Computed properties of Hf2FeCo4Ni2 (C2)

Hf2FeCo4Ni2 was derived from Hf2FeCo6 (C2/m; itself a constructed crystal) by replacing 33.3% of the Co by Ni in an ordered pattern.

How was it computed?
We optimised the atoms and lattice with plane-wave r2SCAN in VASP, keeping the symmetry. For comparison we relaxed it with PBEsol (VASP) and the machine-learned potential MACE-MPA-0.

Computing times, on virtual CPUs of a shared Intel Xeon server
Method | k-points | One run
r2SCAN (VASP) | 8×8×5 | not given
PBEsol (VASP) | 8×8×5 | not given
MACE-MPA-0 | n/a | under 1 s on 1 CPU
PBEsol+DMFT (w2dynamics) | 8×8×6 | 10 min on 16 CPUs
One run is the wall time to compute the 9-atom cell from scratch, at fixed geometry with those k-points, plus any analysis of its bands, orbitals and charges, which differs between methods. DMFT's k-points and times are for primitive cells, which can have fewer atoms, and one run covers its bands and all the iterations of its loop.

r2SCAN tends to overstate a metal's moments. The spins were started parallel, and another order may lie lower.

Where are the atoms?
The crystal is monoclinic (C2). Its primitive cell in POSCAR format:
Hf2FeCo4Ni2
1.0
-0.6562 2.2434 -4.0732
-0.6562 2.2434 4.0732
6.3053 -0.0077 0
Fe Co Ni Hf
1 4 2 2
Direct
0.9983 0.0017 0
0.9984 0.4974 0.995
0.5026 0.0016 0.005
0.9645 0.2962 0.3565
0.7038 0.0355 0.6435
0.0449 0.7157 0.6559
0.2843 0.9551 0.3441
0.4027 0.3996 0.7306
0.6004 0.5973 0.2694

What does the calculation predict?
Property | Method and value
Formation energy (eV/atom) | r2SCAN gives −0.270, PBEsol gives −0.329, MACE-MPA-0 gives −0.300
Spin moment per atom (μB) | r2SCAN gives 0.91, PBEsol gives 0.58
Volume per atom (Å³) | r2SCAN gives 12.80, PBEsol gives 12.26, MACE-MPA-0 gives 13.05
Bulk modulus (GPa) | MACE-MPA-0 gives 173

It has no band gap in r2SCAN. Dynamical mean-field theory (PBEsol+DMFT in w2dynamics; U = 7.3 eV and J = 0.88 eV on Co d; U = 6.6 eV and J = 0.82 eV on Fe d; U = 8.5 eV and J = 0.93 eV on Ni d) describes the paramagnet at 600 K. Such results depend on U and J. The paramagnet is a metal whose quasiparticles are damped, so its mass enhancement is rough. It has a mass enhancement of 2.1 and unscreened d moments of up to 1.4 μB.

What is known of its stability?
At 0 K, MACE-MPA-0 finds no imaginary vibration in a supercell of 72 atoms. Its r2SCAN energy of mixing from Hf2FeCo6 and Hf2FeNi6 in the C2/m structure is +4 meV/atom.